Relaxed surfaces of HfSn2 (Fddd)

Miller indices refer to the conventional cell with roughly a = 9.6 Å, b = 5.6 Å, c = 9.8 Å. A slab's termination, or an adsorbate's site, needn't be the most stable one. Unless it was free, the lattice is the bulk crystal's, which may come from another functional.

A (311) slab (6 Hf and 12 Sn atoms), relaxed in RPBE:
18
Lattice="5.7809 0 0 -1.4547 8.9401 0 0 0 21.1824" pbc="T T F"
Sn 4.412 5.399 7.363
Sn 2.82 2.568 7.532
Sn 2.984 8.932 7.72
Hf 0.099 8.453 7.971
Sn 1.507 5.791 8.216
Hf -0.032 2.863 8.372
Sn 4.24 7.132 10.195
Hf 2.942 4.183 10.347
Sn 1.456 1.33 10.396
Sn 4.319 1.549 10.786
Hf 1.378 7.636 10.835
Sn 0.08 4.687 10.987
Hf 0.025 0.015 12.81
Sn 2.813 6.028 12.967
Hf 4.22 3.366 13.212
Sn 1.336 2.886 13.462
Sn 2.954 0.311 13.65
Sn -0.092 6.419 13.819

A (311) slab with H added as an adsorbate (1 H, 6 Hf and 12 Sn atoms), relaxed in RPBE with the first 9 atoms held:
19
Lattice="5.7809 0 0 -1.4547 8.9401 0 0 0 21.1824" pbc="T T F"
Sn 4.412 5.399 6.113
Sn 2.82 2.568 6.282
Sn 2.984 8.932 6.47
Hf 0.099 8.453 6.721
Sn 1.507 5.791 6.966
Hf -0.032 2.863 7.122
Sn 4.24 7.132 8.945
Sn 1.456 1.33 9.146
Hf 2.942 4.183 9.097
Hf 1.398 7.621 9.512
Sn 4.321 1.578 9.578
Sn 0.089 4.702 9.72
Hf 5.653 0.128 11.713
Sn 2.827 6.05 11.701
Sn 1.613 2.938 12.045
Hf 4.483 3.33 12.05
Sn 2.761 0.042 12.475
Sn -0.154 6.279 12.688
H 4.98 1.579 12.901

A (311) slab with H added as an adsorbate (1 H, 6 Hf and 12 Sn atoms), relaxed in RPBE with the first 9 atoms held:
19
Lattice="5.7809 0 0 -1.4547 8.9401 0 0 0 21.1824" pbc="T T F"
Sn 4.412 5.399 6.113
Sn 2.82 2.568 6.282
Sn 2.984 8.932 6.47
Hf 0.099 8.453 6.721
Sn 1.507 5.791 6.966
Hf -0.032 2.863 7.122
Sn 4.24 7.132 8.945
Sn 1.456 1.33 9.146
Hf 2.942 4.183 9.097
Hf 1.396 7.623 9.572
Sn 4.315 1.594 9.676
Sn 0.074 4.665 9.753
Hf -1.327 8.916 11.554
Sn 2.877 6.036 11.711
Sn 1.483 2.851 12.054
Hf 4.356 3.407 12.296
Sn 3.062 0.232 12.439
Sn -0.03 6.388 12.617
H 3.882 3.499 14.094
